Relaxed structures from a DFT study of interstitial H in amorphous In-Ga oxide (In:Ga = 1:2)

They can include metastable forms and reference structures, such as a clean host or a free molecule. Learned potentials proposed many of the starting structures, and made any amorphous part.

A periodic cell (Ga48HIn24O108, charge -1), relaxed in HSE06:
181
Lattice="13.0655 0 0 0 13.0655 0 0 0 13.0655" pbc="T T T"
O 11.886 0.24 0.007
O 4.224 7.802 0.072
O 7.346 8.914 0.196
Ga 1.83 10.065 0.425
O 12.255 8.085 0.509
Ga 7.595 2.316 0.69
O 3.769 2.521 0.669
O 7.496 4.153 0.68
O 1.216 0.73 0.945
O 9.407 2.025 0.966
O 11.778 5.246 1.023
O 2.772 5.764 1.008
Ga 0.82 5.158 1.225
O 6.501 6.621 1.223
O 11.343 10.982 1.348
In 3.34 0.469 1.377
O 7.909 12.131 1.406
O 1.861 8.57 1.515
Ga 12.79 12.314 1.46
Ga 3.609 4.062 1.731
O 11.867 2.489 1.798
Ga 6.046 4.932 1.831
Ga 3.298 7.411 1.753
O 1.29 11.257 1.811
O 1.648 3.712 1.977
H 8.816 4.758 2.021
Ga 7.265 8.402 1.998
Ga 9.548 11.279 2.039
O 5.663 9.46 2.084
O 6.666 1.726 2.249
Ga 12.896 8.019 2.267
O 5.001 12.377 2.342
Ga 10.488 1.487 2.442
O 8.954 9.616 2.438
O 0.597 6.387 2.633
Ga 6.763 12.957 2.645
In 0.693 2.05 2.731
Ga 11.062 5.625 2.703
O 9.373 4.92 2.797
O 11.129 7.463 2.912
O 10.068 12.794 2.942
O 12.706 0.119 3.066
O 4.154 6.896 3.234
Ga 4.856 10.677 3.157
O 2.585 0.889 3.292
O 7.974 7.499 3.414
Ga 1.58 10.468 3.451
Ga 5.866 2.801 3.594
O 4.089 3.383 3.555
O 6.749 4.406 3.555
O 0.148 9.286 3.553
Ga 9.653 8.338 3.747
O 11.895 4.707 4.032
O 3.278 10.166 3.957
O 10.153 2.03 4.206
O 7.639 12.636 4.2
In 8.233 5.617 4.523
In 0.588 5.773 4.63
O 12.843 2.102 4.717
O 5.58 10.965 4.808
Ga 0.005 0.188 4.877
O 5.547 1.547 4.913
O 1.661 4.078 4.904
O 10.289 9.711 4.895
In 9.582 0.194 4.965
Ga 3.938 7 5.007
O 0.907 11.411 4.959
In 3.447 0.835 5.134
Ga 11.184 3.355 5.07
In 12.197 10.268 5.105
Ga 3.437 4.011 5.163
O 9.694 6.998 5.209
O 2.121 7.134 5.305
Ga 7.155 11.481 5.595
O 9.527 4.266 5.726
O 11.642 12.43 5.843
O 4.422 5.367 5.926
O 4.904 8.241 5.949
O 7.526 9.617 6.04
O 1.42 0.621 6.051
O 7.029 6.342 6.133
In 4.236 10.198 6.186
O 12.567 6.459 6.253
O 8.967 11.852 6.336
O 3.261 2.593 6.383
O 8.413 1.53 6.542
Ga 6.515 1.592 6.479
In 0.937 2.736 6.499
Ga 6.647 8.083 6.541
Ga 10.725 6.701 6.636
O 3.737 12.355 6.557
O 6.834 3.55 6.793
O 11.995 3.473 6.794
O 12.935 9.375 6.802
In 9.391 9.836 6.828
O 6.595 12.682 6.948
Ga 8.69 3.346 7.026
In 1.416 7.953 7.034
Ga 5.952 5.155 7.085
In 1.733 11.79 7.052
O 2.513 9.805 7.341
O 1.394 4.694 7.573
O 10.379 8.216 7.687
Ga 11.621 12.322 7.793
O 5.399 1.475 7.935
Ga 12.767 5.361 7.923
Ga 5.024 12.592 8.048
O 10.923 5.631 8.133
O 5.09 10.663 8.101
In 8.495 13.027 8.107
Ga 3.886 2.429 8.177
O 10.798 10.689 8.203
O 10.557 0.64 8.269
O 3.037 7.251 8.345
Ga 11.898 9.088 8.276
O 6.91 8.253 8.364
O 0.248 12.031 8.392
O 0.37 1.966 8.491
O 4.162 4.209 8.602
Ga 2.715 5.436 8.629
O 0.17 7.178 8.613
In 11.482 2.556 8.664
O 9.492 3.263 8.705
O 3.007 0.959 8.795
O 6.421 5.634 8.814
O 8.205 11.176 9.019
In 3.207 9.065 9.496
In 6.538 10.024 9.523
Ga 7.559 7.044 9.602
O 7.729 1.166 9.657
Ga 1.523 1.32 9.722
O 12.361 4.324 9.707
O 12.618 9.369 9.927
O 5.351 12.668 9.916
Ga 10.785 5.549 10.022
O 9.057 6.16 10.12
O 2.438 10.924 10.075
Ga 8.786 2.539 10.268
In 5.656 4.429 10.299
O 1.968 5.279 10.27
In 9.73 10.639 10.33
Ga 0.256 7.696 10.393
In 0.365 11.28 10.443
O 8.22 8.912 10.504
O 11.38 11.938 10.562
Ga 6.189 1.078 10.659
O 4.884 9.481 10.701
O 4.984 2.47 10.751
O 0.872 0.192 10.989
O 2.073 2.644 10.998
O 7.556 3.672 10.989
O 11.837 6.807 11.039
Ga 0.698 4.099 11.052
O 1.927 8.049 11.051
O 10.261 1.85 11.173
In 4.01 11.695 11.239
O 6.867 6.626 11.376
Ga 10.617 0.094 11.702
O 10.395 4.653 11.788
O 4.551 5.359 11.802
O 9.083 12.143 11.834
Ga 3.596 2.159 11.944
In 2.657 6.307 11.971
O 10.28 9.53 12.033
O 12.817 2.804 12.064
In 8.405 5.291 12.085
O 6.1 11.375 12.127
Ga 8.756 8.448 12.213
O 3.674 0.354 12.348
O 6.97 1.084 12.441
Ga 0.379 1.154 12.459
O 0.769 5.375 12.465
O 0.326 10.474 12.471
Ga 5.596 6.631 12.684
Ga 7.5 12.348 12.694
Ga 11.318 6.554 12.806
In 11.023 3.123 13.03
O 9.489 6.934 12.974
In 5.346 9.654 13.004
Ga 11.75 9.792 13.044
O 3.469 10.671 13.047
